Relaxed structures: Fm-3m Co2FeGa(110) on R-3m Ba3As2O8(01-12)

2 cells of Co2FeGa(110) on 1 of Ba3As2O8(01-12), with [001] along [2-1-10]; the film is strained by +1.8% and −2.3% in the plane and +0.3% along its normal. The learned potential PET-MAD placed the film on the substrate, for up to three pairs of terminations. DFT then relaxed up to 6 Å on each side of the interface, with the rest of the substrate held and the rest of the film rigid, and the same atoms of each slab alone.

The interface (8 As, 12 Ba, 24 Co, 12 Fe, 12 Ga and 32 O atoms), relaxed in r2SCAN+rVV10:
100
Lattice="5.7519 0 0 0 7.8091 0 0 0 43.2" pbc="T T F"
O 5.748 6.041 6.588
Ba 2.874 5.348 7.106
O 5.743 1.013 7.369
As 5.748 7.21 7.806
O 1.447 3.78 8.67
O 4.304 3.78 8.67
Ba 2.877 1.481 8.828
O 1.406 6.942 8.782
O 4.342 6.939 8.787
As 0 3.589 9.539
O 0.002 2.083 10.313
Ba 2.877 5.319 10.653
O 5.75 4.791 10.757
O 2.876 0.257 11.203
Ba 0.001 7.519 11.335
O 2.877 2.972 11.693
As 2.876 1.452 12.415
O 1.488 5.877 13.119
O 4.264 5.877 13.119
Ba 0 3.573 13.253
O 1.488 1.268 13.387
O 4.264 1.268 13.387
As 2.876 5.693 14.091
O 2.876 4.159 14.812
Ba 0 7.438 15.106
O 2.876 6.899 15.296
O 0 2.364 15.719
Ba 2.876 1.825 15.908
O 0 5.104 16.203
As 0 3.571 16.923
O 1.388 0.186 17.628
O 4.364 0.186 17.628
Ba 2.876 5.691 17.761
O 1.388 3.387 17.895
O 4.364 3.387 17.895
As 0 0.002 18.6
O 5.745 6.266 19.267
Ba 2.881 1.71 19.701
O 5.744 1.165 19.84
O 2.906 4.438 20.197
Ba 0.018 3.942 20.294
O 2.805 7.179 20.684
As 2.868 5.651 21.398
O 1.481 2.238 22.197
O 1.434 5.423 22.251
O 4.308 5.501 22.255
Ba 0.093 7.724 22.334
O 4.186 2.044 22.426
As 2.743 1.985 23.332
Ba 5.682 3.919 23.745
O 2.44 0.509 24.099
O 2.743 3.307 24.413
Fe 2.575 7.739 26.308
Fe 2.585 3.782 26.43
Ga 5.45 7.68 26.352
Co 1.089 1.854 26.579
Co 4.066 1.852 26.573
Co 1.142 5.753 26.56
Co 4.007 5.759 26.557
Ga 5.451 3.827 26.715
Co 1.138 7.711 28.429
Co 4.016 7.71 28.428
Ga 2.578 1.835 28.511
Fe 5.453 1.847 28.531
Co 1.193 3.807 28.541
Co 3.962 3.809 28.541
Ga 2.576 5.777 28.519
Fe 5.453 5.768 28.53
Co 1.143 1.85 30.505
Co 4.011 1.85 30.505
Fe 2.577 3.806 30.527
Ga 5.454 3.804 30.5
Co 1.139 5.761 30.504
Co 4.015 5.761 30.505
Fe 2.577 7.71 30.477
Ga 5.452 7.712 30.472
Ga 2.576 1.852 32.491
Fe 5.452 1.852 32.491
Co 1.138 3.804 32.491
Co 4.014 3.804 32.491
Ga 2.576 5.756 32.491
Fe 5.452 5.756 32.491
Co 1.138 7.709 32.491
Co 4.014 7.709 32.491
Co 1.138 1.852 34.496
Co 4.014 1.852 34.496
Fe 2.576 3.804 34.496
Ga 5.452 3.804 34.496
Co 1.138 5.756 34.496
Co 4.014 5.756 34.496
Fe 2.576 7.709 34.496
Ga 5.452 7.709 34.496
Ga 2.576 1.852 36.501
Fe 5.452 1.852 36.501
Co 1.138 3.804 36.501
Co 4.014 3.804 36.501
Ga 2.576 5.756 36.501
Fe 5.452 5.756 36.501
Co 1.138 7.709 36.501
Co 4.014 7.709 36.501

The strained slab of Fm-3m Co2FeGa(110) alone (24 Co, 12 Fe and 12 Ga atoms), relaxed in r2SCAN+rVV10:
48
Lattice="5.7519 0 0 0 7.8091 0 0 0 23.04" pbc="T T F"
Ga 5.406 3.723 6.419
Ga 5.406 7.628 6.419
Co 1.084 1.771 6.562
Co 3.976 1.771 6.562
Fe 2.53 3.723 6.602
Co 1.084 5.675 6.562
Co 3.976 5.675 6.562
Fe 2.53 7.628 6.602
Fe 5.406 1.771 8.529
Co 1.084 3.723 8.514
Co 3.976 3.723 8.514
Fe 5.406 5.676 8.529
Co 1.084 7.628 8.514
Co 3.976 7.628 8.514
Ga 2.53 1.771 8.556
Ga 2.53 5.676 8.556
Co 1.087 1.771 10.529
Co 3.972 1.771 10.529
Fe 2.53 3.724 10.528
Ga 5.406 3.724 10.529
Co 1.087 5.676 10.529
Co 3.972 5.676 10.529
Fe 2.53 7.628 10.528
Ga 5.406 7.628 10.529
Ga 2.53 1.772 12.522
Fe 5.406 1.772 12.522
Co 1.092 3.724 12.522
Co 3.968 3.724 12.522
Ga 2.53 5.676 12.522
Fe 5.406 5.676 12.522
Co 1.092 7.628 12.522
Co 3.968 7.628 12.522
Co 1.092 1.772 14.527
Co 3.968 1.772 14.527
Fe 2.53 3.724 14.527
Ga 5.406 3.724 14.527
Co 1.092 5.676 14.527
Co 3.968 5.676 14.527
Fe 2.53 7.628 14.527
Ga 5.406 7.628 14.527
Ga 2.53 1.772 16.532
Fe 5.406 1.772 16.532
Co 1.092 3.724 16.532
Co 3.968 3.724 16.532
Ga 2.53 5.676 16.532
Fe 5.406 5.676 16.532
Co 1.092 7.628 16.532
Co 3.968 7.628 16.532
